Relaxed surfaces of Li2S (Fm-3m)

Miller indices refer to the conventional cell with roughly a = 5.7 Å. A slab's termination, or an adsorbate's site, needn't be the most stable one. Unless it was free, the lattice is the bulk crystal's, which may come from another functional.

A (111) slab (10 Li and 5 S atoms), relaxed in r2SCAN:
15
Lattice="4.0234 0 0 -2.0117 3.4844 0 0 0 28.8431" pbc="T T F"
Li 2.012 1.161 7.157
S 0 0 7.814
Li 0 2.323 8.67
Li 0 0 10.292
S 0 2.323 11.128
Li 2.012 1.161 11.95
Li 0 2.323 13.596
S 2.012 1.161 14.422
Li 0 0 15.247
Li 2.012 1.161 16.893
S 0 0 17.716
Li 0 2.323 18.551
Li 0 0 20.173
S 0 2.323 21.029
Li 2.012 1.161 21.686

A (110) slab (32 Li and 16 S atoms), relaxed in r2SCAN:
48
Lattice="4.0234 0 0 0 11.38 0 0 0 30.1538" pbc="T T F"
S 0 0 7.078
Li 2.012 1.33 7.117
Li 2.012 10.05 7.117
Li 0 1.365 9.044
S 2.012 2.835 9.047
S 2.012 8.545 9.047
Li 0 10.015 9.044
Li 0 4.064 9.161
Li 0 7.316 9.161
Li 2.012 4.258 11.04
S 0 5.69 10.979
Li 2.012 7.122 11.04
S 0 0 11.097
Li 2.012 1.419 11.051
Li 2.012 9.961 11.051
Li 0 1.425 13.071
S 2.012 2.86 13.066
Li 0 4.268 13.056
Li 0 7.112 13.056
S 2.012 8.52 13.066
Li 0 9.955 13.071
S 0 0 15.092
Li 2.012 1.422 15.078
Li 2.012 4.268 15.076
S 0 5.69 15.062
Li 2.012 7.112 15.076
Li 2.012 9.958 15.078
Li 0 1.422 17.097
S 2.012 2.83 17.088
Li 0 4.265 17.083
Li 0 7.115 17.083
S 2.012 8.55 17.088
Li 0 9.958 17.097
Li 2.012 1.432 19.114
Li 2.012 4.271 19.102
S 0 5.69 19.057
Li 2.012 7.109 19.102
Li 2.012 9.948 19.114
S 0 0 19.175
Li 0 1.626 20.992
Li 0 9.754 20.992
S 2.012 2.855 21.107
Li 0 4.325 21.11
Li 0 7.055 21.11
S 2.012 8.525 21.107
Li 2.012 4.36 23.036
Li 2.012 7.02 23.036
S 0 5.69 23.076

A (331) slab (20 Li and 10 S atoms), relaxed in r2SCAN:
30
Lattice="4.0234 0 0 2.0117 8.7689 0 0 0 26.4611" pbc="T T F"
Li 2.012 1.4 7.117
S 4.023 0.064 7.384
Li 4.023 7.629 7.734
Li 4.023 4.471 8.511
S 2.012 3.24 8.683
Li 4.023 1.811 9.015
Li 2.012 7.869 9.611
S 4.023 6.452 9.904
Li 2.012 5.088 10.294
Li 2.012 2.305 10.949
S 4.023 0.911 11.296
Li 4.023 8.304 11.593
Li 4.023 5.538 12.244
S 2.012 4.168 12.581
Li 4.023 2.77 12.902
Li 2.012 8.768 13.56
S 4.023 7.37 13.88
Li 2.012 6 14.217
Li 2.012 3.234 14.868
S 4.023 1.859 15.165
Li 2.012 0.464 15.512
Li 4.023 6.45 16.167
S 2.012 5.086 16.557
Li 4.023 3.669 16.85
Li 4.023 0.958 17.446
S 4.023 8.298 17.778
Li 2.012 7.067 17.95
Li 2.012 3.909 18.727
S 4.023 2.706 19.077
Li 2.012 1.369 19.344
